Relaxed structures from a DFT study of CH3C(O)CHCO adsorbed on Cu(111)

They can include metastable forms and reference structures, such as a clean host or a free molecule. Learned potentials proposed many of the starting structures, and made any amorphous part.

A slab (C4Cu64H4O2), relaxed in rev-vdW-DF2 with the first 32 atoms held:
74
Lattice="10.2041 0 0 -5.102 8.837 0 0 0 25" pbc="T T F"
Cu 1.276 0.736 6
Cu 3.826 0.736 6
Cu 6.378 0.736 6
Cu 8.929 0.736 6
Cu 0 2.946 6
Cu 2.551 2.946 6
Cu 5.102 2.946 6
Cu 7.653 2.946 6
Cu -1.276 5.155 6
Cu 1.275 5.155 6
Cu 3.826 5.155 6
Cu 6.378 5.155 6
Cu -2.551 7.364 6
Cu 0 7.364 6
Cu 2.551 7.364 6
Cu 5.102 7.364 6
Cu 0 0 8.083
Cu 2.551 0 8.083
Cu 5.102 0 8.083
Cu 7.653 0 8.083
Cu -1.276 2.209 8.083
Cu 1.275 2.209 8.083
Cu 3.826 2.209 8.083
Cu 6.378 2.209 8.083
Cu -2.551 4.418 8.083
Cu 0 4.418 8.083
Cu 2.551 4.418 8.083
Cu 5.102 4.418 8.083
Cu -3.827 6.628 8.083
Cu -1.276 6.628 8.083
Cu 1.276 6.628 8.083
Cu 3.826 6.628 8.083
Cu 2.523 1.488 10.147
Cu 5.079 1.487 10.138
Cu -1.299 3.688 10.146
Cu 3.798 3.703 10.137
Cu 2.517 5.911 10.135
Cu -3.859 8.111 10.141
Cu -1.301 8.113 10.141
Cu 1.244 8.117 10.14
Cu -0.034 1.484 10.163
Cu 7.628 1.502 10.174
Cu 1.231 3.69 10.167
Cu 6.353 3.708 10.162
Cu -2.588 5.887 10.17
Cu -0.041 5.903 10.155
Cu 5.086 5.893 10.167
Cu 3.788 8.134 10.16
Cu 1.298 0.721 12.185
Cu 3.808 0.746 12.214
Cu 6.327 0.746 12.202
Cu 5.039 2.942 12.175
Cu -0.001 2.974 12.232
Cu 2.534 2.965 12.194
Cu 7.612 2.982 12.218
Cu -1.284 5.157 12.225
Cu 1.246 5.181 12.207
Cu 3.758 5.176 12.194
Cu -2.565 7.391 12.186
Cu -0.037 7.374 12.206
Cu 2.498 7.378 12.205
Cu 5.052 7.393 12.181
Cu 8.871 0.715 12.252
Cu 6.281 5.228 12.294
O -0.408 1.748 13.859
C 7.692 3.825 14.012
O 6.87 4.782 14.198
C -0.915 2.177 14.989
C 8.335 3.182 15.097
H 9.631 0.414 16.135
H 8.019 3.489 16.098
C -0.371 1.494 16.207
H 0.724 1.61 16.234
H -0.805 1.885 17.135

A slab (C4Cu64H4O2), relaxed in rev-vdW-DF2 with the first 32 atoms held:
74
Lattice="10.2041 0 0 -5.102 8.837 0 0 0 25" pbc="T T F"
Cu 1.276 0.736 6
Cu 3.826 0.736 6
Cu 6.378 0.736 6
Cu 8.929 0.736 6
Cu 0 2.946 6
Cu 2.551 2.946 6
Cu 5.102 2.946 6
Cu 7.653 2.946 6
Cu -1.276 5.155 6
Cu 1.275 5.155 6
Cu 3.826 5.155 6
Cu 6.378 5.155 6
Cu -2.551 7.364 6
Cu 0 7.364 6
Cu 2.551 7.364 6
Cu 5.102 7.364 6
Cu 0 0 8.083
Cu 2.551 0 8.083
Cu 5.102 0 8.083
Cu 7.653 0 8.083
Cu -1.276 2.209 8.083
Cu 1.275 2.209 8.083
Cu 3.826 2.209 8.083
Cu 6.378 2.209 8.083
Cu -2.551 4.418 8.083
Cu 0 4.418 8.083
Cu 2.551 4.418 8.083
Cu 5.102 4.418 8.083
Cu -3.827 6.628 8.083
Cu -1.276 6.628 8.083
Cu 1.276 6.628 8.083
Cu 3.826 6.628 8.083
Cu 2.521 1.484 10.142
Cu 2.523 5.907 10.135
Cu -3.855 8.116 10.141
Cu -1.304 8.114 10.137
Cu 1.253 8.118 10.131
Cu 3.802 8.117 10.138
Cu -0.03 1.505 10.168
Cu 5.072 1.504 10.174
Cu 7.624 1.504 10.156
Cu -1.306 3.695 10.154
Cu 1.236 3.702 10.154
Cu 3.815 3.689 10.168
Cu 6.337 3.693 10.153
Cu -2.565 5.894 10.165
Cu -0.034 5.898 10.154
Cu 5.09 5.901 10.154
Cu 1.237 0.742 12.211
Cu 3.769 0.73 12.201
Cu 6.341 0.715 12.181
Cu 8.887 0.738 12.199
Cu -0.027 2.922 12.246
Cu 2.5 2.952 12.184
Cu 7.595 2.962 12.212
Cu -1.317 5.209 12.228
Cu 1.292 5.211 12.185
Cu 3.788 5.195 12.187
Cu 6.356 5.191 12.224
Cu -2.594 7.395 12.207
Cu -0.031 7.401 12.184
Cu 2.526 7.39 12.205
Cu 5.069 7.382 12.207
Cu 4.99 2.939 12.297
O -0.445 4.276 13.847
C 6.923 3.444 14.015
O 5.689 3.19 14.206
C -1.056 4.03 14.981
C 7.802 3.704 15.095
H 0.655 3.418 16.09
H 7.385 3.575 16.099
C -0.177 4.133 16.19
H 0.271 5.138 16.234
H -0.72 3.931 17.12

A slab (C4Cu64H4O2), relaxed in rev-vdW-DF2 with the first 32 atoms held:
74
Lattice="10.2041 0 0 -5.102 8.837 0 0 0 25" pbc="T T F"
Cu 1.276 0.736 6
Cu 3.826 0.736 6
Cu 6.378 0.736 6
Cu 8.929 0.736 6
Cu 0 2.946 6
Cu 2.551 2.946 6
Cu 5.102 2.946 6
Cu 7.653 2.946 6
Cu -1.276 5.155 6
Cu 1.275 5.155 6
Cu 3.826 5.155 6
Cu 6.378 5.155 6
Cu -2.551 7.364 6
Cu 0 7.364 6
Cu 2.551 7.364 6
Cu 5.102 7.364 6
Cu 0 0 8.083
Cu 2.551 0 8.083
Cu 5.102 0 8.083
Cu 7.653 0 8.083
Cu -1.276 2.209 8.083
Cu 1.275 2.209 8.083
Cu 3.826 2.209 8.083
Cu 6.378 2.209 8.083
Cu -2.551 4.418 8.083
Cu 0 4.418 8.083
Cu 2.551 4.418 8.083
Cu 5.102 4.418 8.083
Cu -3.827 6.628 8.083
Cu -1.276 6.628 8.083
Cu 1.276 6.628 8.083
Cu 3.826 6.628 8.083
Cu 2.526 1.496 10.136
Cu 1.238 3.706 10.132
Cu -2.578 5.904 10.142
Cu -0.034 5.911 10.139
Cu 2.511 5.912 10.132
Cu 5.07 5.901 10.136
Cu -3.856 8.117 10.148
Cu -1.3 8.117 10.142
Cu -0.039 1.486 10.162
Cu 5.09 1.5 10.174
Cu 7.64 1.48 10.169
Cu -1.33 3.689 10.169
Cu 3.811 3.691 10.159
Cu 6.348 3.679 10.174
Cu 1.242 8.144 10.168
Cu 3.795 8.127 10.161
Cu 3.779 0.738 12.179
Cu 1.281 0.757 12.183
Cu -0.025 2.992 12.187
Cu 2.473 2.976 12.186
Cu -1.317 5.173 12.205
Cu 1.222 5.185 12.207
Cu 3.761 5.207 12.186
Cu 6.353 5.195 12.179
Cu 5.087 7.349 12.184
Cu -2.572 7.376 12.209
Cu -0.037 7.39 12.205
Cu 2.497 7.362 12.187
Cu 8.934 0.733 12.254
Cu 6.383 0.76 12.288
Cu 7.635 2.928 12.289
Cu 4.973 3.02 12.255
C 6.687 2.027 13.964
O 5.577 2.675 14.113
O 9.31 0.5 14.162
C 7.399 1.607 15.1
C 8.613 0.899 15.161
H 6.933 1.872 16.054
C 9.19 0.55 16.507
H -0.003 0.978 16.588
H 4.196 8.294 16.581
H 8.573 0.912 17.338

A slab (C4Cu64H4O2), relaxed in rev-vdW-DF2 with the first 32 atoms held:
74
Lattice="10.2041 0 0 -5.102 8.837 0 0 0 25" pbc="T T F"
Cu 1.276 0.736 6
Cu 3.826 0.736 6
Cu 6.378 0.736 6
Cu 8.929 0.736 6
Cu 0 2.946 6
Cu 2.551 2.946 6
Cu 5.102 2.946 6
Cu 7.653 2.946 6
Cu -1.276 5.155 6
Cu 1.275 5.155 6
Cu 3.826 5.155 6
Cu 6.378 5.155 6
Cu -2.551 7.364 6
Cu 0 7.364 6
Cu 2.551 7.364 6
Cu 5.102 7.364 6
Cu 0 0 8.083
Cu 2.551 0 8.083
Cu 5.102 0 8.083
Cu 7.653 0 8.083
Cu -1.276 2.209 8.083
Cu 1.275 2.209 8.083
Cu 3.826 2.209 8.083
Cu 6.378 2.209 8.083
Cu -2.551 4.418 8.083
Cu 0 4.418 8.083
Cu 2.551 4.418 8.083
Cu 5.102 4.418 8.083
Cu -3.827 6.628 8.083
Cu -1.276 6.628 8.083
Cu 1.276 6.628 8.083
Cu 3.826 6.628 8.083
Cu -0.029 1.502 10.141
Cu 5.072 1.492 10.141
Cu -2.579 5.905 10.144
Cu -0.027 5.906 10.137
Cu 2.519 5.907 10.141
Cu 5.07 5.905 10.135
Cu -3.857 8.119 10.142
Cu -1.307 8.119 10.142
Cu 1.247 8.118 10.14
Cu 3.798 8.121 10.14
Cu 2.517 1.512 10.174
Cu 7.63 1.509 10.171
Cu -1.305 3.693 10.161
Cu 1.25 3.693 10.168
Cu 3.773 3.693 10.175
Cu 6.37 3.691 10.173
Cu 1.232 0.724 12.186
Cu 3.801 0.736 12.19
Cu 6.332 0.739 12.19
Cu 8.904 0.721 12.185
Cu -0.008 2.966 12.216
Cu 5.066 2.965 12.181
Cu -1.3 5.215 12.179
Cu 1.238 5.217 12.191
Cu 3.795 5.202 12.189
Cu 6.332 5.196 12.193
Cu -2.588 7.385 12.206
Cu -0.035 7.394 12.211
Cu 2.517 7.391 12.203
Cu 5.067 7.377 12.209
Cu 2.506 2.972 12.316
Cu 7.58 2.969 12.306
C -0.581 2.882 14.083
O 8.35 2.879 14.183
O 2.488 2.888 14.259
C 1.668 2.848 15.242
C 0.261 2.857 15.201
H -0.259 2.836 16.165
H 2.964 1.873 16.635
C 2.339 2.778 16.592
H 3.015 3.639 16.704
H 1.623 2.764 17.422

A slab (C4Cu64H4O2), relaxed in rev-vdW-DF2 with the first 32 atoms held:
74
Lattice="10.2041 0 0 -5.102 8.837 0 0 0 25" pbc="T T F"
Cu 1.276 0.736 6
Cu 3.826 0.736 6
Cu 6.378 0.736 6
Cu 8.929 0.736 6
Cu 0 2.946 6
Cu 2.551 2.946 6
Cu 5.102 2.946 6
Cu 7.653 2.946 6
Cu -1.276 5.155 6
Cu 1.275 5.155 6
Cu 3.826 5.155 6
Cu 6.378 5.155 6
Cu -2.551 7.364 6
Cu 0 7.364 6
Cu 2.551 7.364 6
Cu 5.102 7.364 6
Cu 0 0 8.083
Cu 2.551 0 8.083
Cu 5.102 0 8.083
Cu 7.653 0 8.083
Cu -1.276 2.209 8.083
Cu 1.275 2.209 8.083
Cu 3.826 2.209 8.083
Cu 6.378 2.209 8.083
Cu -2.551 4.418 8.083
Cu 0 4.418 8.083
Cu 2.551 4.418 8.083
Cu 5.102 4.418 8.083
Cu -3.827 6.628 8.083
Cu -1.276 6.628 8.083
Cu 1.276 6.628 8.083
Cu 3.826 6.628 8.083
Cu 2.523 1.492 10.134
Cu 5.074 1.487 10.135
Cu -1.3 3.705 10.141
Cu 6.351 3.701 10.136
Cu -2.577 5.911 10.141
Cu -1.304 8.114 10.14
Cu -0.042 1.482 10.171
Cu 7.641 1.484 10.175
Cu 1.256 3.706 10.158
Cu 3.791 3.71 10.157
Cu -0.012 5.904 10.171
Cu 2.519 5.909 10.157
Cu 5.053 5.904 10.167
Cu -3.866 8.111 10.155
Cu 1.267 8.11 10.155
Cu 3.801 8.131 10.156
Cu 3.798 0.747 12.206
Cu 1.266 0.752 12.188
Cu 6.313 0.773 12.186
Cu 2.52 2.905 12.189
Cu -0.034 2.986 12.187
Cu 5.085 2.957 12.182
Cu 7.615 2.999 12.2
Cu -1.32 5.189 12.212
Cu 1.199 5.179 12.249
Cu 3.827 5.175 12.238
Cu 6.357 5.177 12.205
Cu -2.585 7.384 12.207
Cu -0.042 7.399 12.203
Cu 2.529 7.393 12.219
Cu 5.079 7.378 12.219
Cu 8.918 0.836 12.297
O 2.579 4.881 13.853
C 3.256 7.753 14.025
O 8.761 0.109 14.208
C 2.684 5.527 14.991
C 3.048 6.862 15.107
H 1.366 4.287 16.113
H 3.151 7.286 16.111
H 3.07 3.834 16.231
C 2.385 4.695 16.2
H 2.471 5.266 17.132
